Relaxed crystal structures

Cs2KU2Si4O14 (Cmmm), relaxed in r2SCAN:
{"group": "Cmmm", "cell": {"a": 8.466, "b": 11.75, "c": 7.626}, "sites": [["Cs", "4i", 0, 0.2825, 0], ["K", "2c", 0.5, 0, 0.5], ["U", "4f", 0.25, 0.25, 0.5], ["Si", "8o", 0.1915, 0, 0.205], ["O", "4g", 0.2516, 0, 0], ["O", "4j", 0, 0.2519, 0.5], ["O", "4k", 0, 0, 0.2013], ["O", "16r", 0.2404, 0.3859, 0.294]]}

KAlSi3O8 (P3), relaxed in r2SCAN:
{"group": "P3", "cell": {"a": 5.267, "c": 7.869}, "sites": [["K", "1a", 0, 0, 0], ["Al", "1b", "1/3", "2/3", 0.273], ["Si", "1c", "2/3", "1/3", 0.271], ["Si", "1b", "1/3", "2/3", 0.6886], ["Si", "1c", "2/3", "1/3", 0.6847], ["O", "1b", "1/3", "2/3", 0.4909], ["O", "1c", "2/3", "1/3", 0.4821], ["O", "3d", 0.5883, 0.574, 0.2023], ["O", "3d", 0.4953, 0.4936, 0.7643]]}

CsKU2Si4O14 (Amm2), relaxed in r2SCAN:
{"group": "Amm2", "cell": {"a": 7.547, "b": 8.425, "c": 11.588}, "sites": [["Cs", "2a", 0, 0, 0.2825], ["K", "2b", 0.5, 0, 0.506], ["U", "4e", 0.5, 0.2503, 0.253], ["Si", "8f", 0.2057, 0.1913, 0.0019], ["O", "4d", 0, 0.2501, 0.0017], ["O", "2b", 0.5, 0, 0.253], ["O", "2b", 0.5, 0, 0.7542], ["O", "4c", 0.208, 0, -0.0007], ["O", "8f", 0.301, 0.2338, 0.3894], ["O", "8f", 0.3009, 0.2463, 0.6184]]}

K2MgSi2O6 (I-42m), relaxed in r2SCAN:
{"group": "I-42m", "cell": {"a": 9.598, "c": 9.461}, "sites": [["K", "8i", 0.2319, 0.2319, 0.2691], ["Mg", "4d", 0, 0.5, 0.25], ["Si", "8f", 0.24, 0, 0], ["O", "8i", 0.1393, 0.1393, 0.0076], ["O", "16j", 0.0065, 0.3273, 0.856]]}

K4MgBeSi4O12 (I-4), relaxed in r2SCAN:
{"group": "I-4", "cell": {"a": 9.214, "c": 9.32}, "sites": [["K", "8g", 0.206, 0.1976, 0.2026], ["Mg", "2c", 0, 0.5, 0.25], ["Be", "2d", 0, 0.5, 0.75], ["Si", "8g", 0.2492, 0.0053, 0.4963], ["O", "8g", 0.1402, 0.1468, 0.4791], ["O", "8g", 0.4898, 0.153, 0.1467], ["O", "8g", 0.1711, 0.4715, 0.1451]]}

CsKPa2Si4O14 (Amm2), relaxed in r2SCAN:
{"group": "Amm2", "cell": {"a": 7.573, "b": 8.51, "c": 11.684}, "sites": [["Cs", "2a", 0, 0, 0.2825], ["K", "2b", 0.5, 0, 0.5026], ["Pa", "4e", 0.5, 0.2503, 0.25], ["Si", "8f", 0.2052, 0.1896, -0.0012], ["O", "4d", 0, 0.2474, -0.001], ["O", "2b", 0.5, 0, 0.2536], ["O", "2b", 0.5, 0, 0.7479], ["O", "4c", 0.2082, 0, -0.0052], ["O", "8f", 0.3001, 0.2353, 0.3876], ["O", "8f", 0.3004, 0.2498, 0.6145]]}

K2MgSi2O6 (I-42m), relaxed in r2SCAN:
{"group": "I-42m", "cell": {"a": 9.83, "c": 6.608}, "sites": [["K", "8i", 0.1833, 0.1833, 0.4833], ["Mg", "4d", 0, 0.5, 0.25], ["Si", "8f", 0.2216, 0, 0], ["O", "8i", 0.1198, 0.1198, 0.0922], ["O", "16j", 0.0606, 0.3124, 0.8197]]}

RbKPa2Si4O14 (Amm2), relaxed in r2SCAN:
{"group": "Amm2", "cell": {"a": 7.56, "b": 8.488, "c": 11.678}, "sites": [["Rb", "2a", 0, 0, 0.295], ["K", "2b", 0.5, 0, 0.4927], ["Pa", "4e", 0.5, 0.2498, 0.2395], ["Si", "8f", 0.2052, 0.1899, -0.0121], ["O", "4d", 0, 0.2488, -0.0118], ["O", "2b", 0.5, 0, 0.2424], ["O", "2b", 0.5, 0, 0.7386], ["O", "4c", 0.2086, 0, -0.0179], ["O", "8f", 0.2987, 0.2324, 0.3768], ["O", "8f", 0.3008, 0.2501, 0.6037]]}

CsKTa2Si4O14 (Amm2), relaxed in r2SCAN:
{"group": "Amm2", "cell": {"a": 7.352, "b": 7.963, "c": 10.977}, "sites": [["Cs", "2a", 0, 0, 0.277], ["K", "2b", 0.5, 0, 0.51], ["Ta", "4e", 0.5, 0.2507, 0.2575], ["Si", "8f", 0.2083, 0.2005, 0.0074], ["O", "4d", 0, 0.2722, 0.0078], ["O", "2b", 0.5, 0, 0.251], ["O", "2b", 0.5, 0, 0.767], ["O", "4c", 0.1968, 0, 0.0079], ["O", "8f", 0.3097, 0.232, 0.3871], ["O", "8f", 0.3102, 0.2381, 0.6297]]}
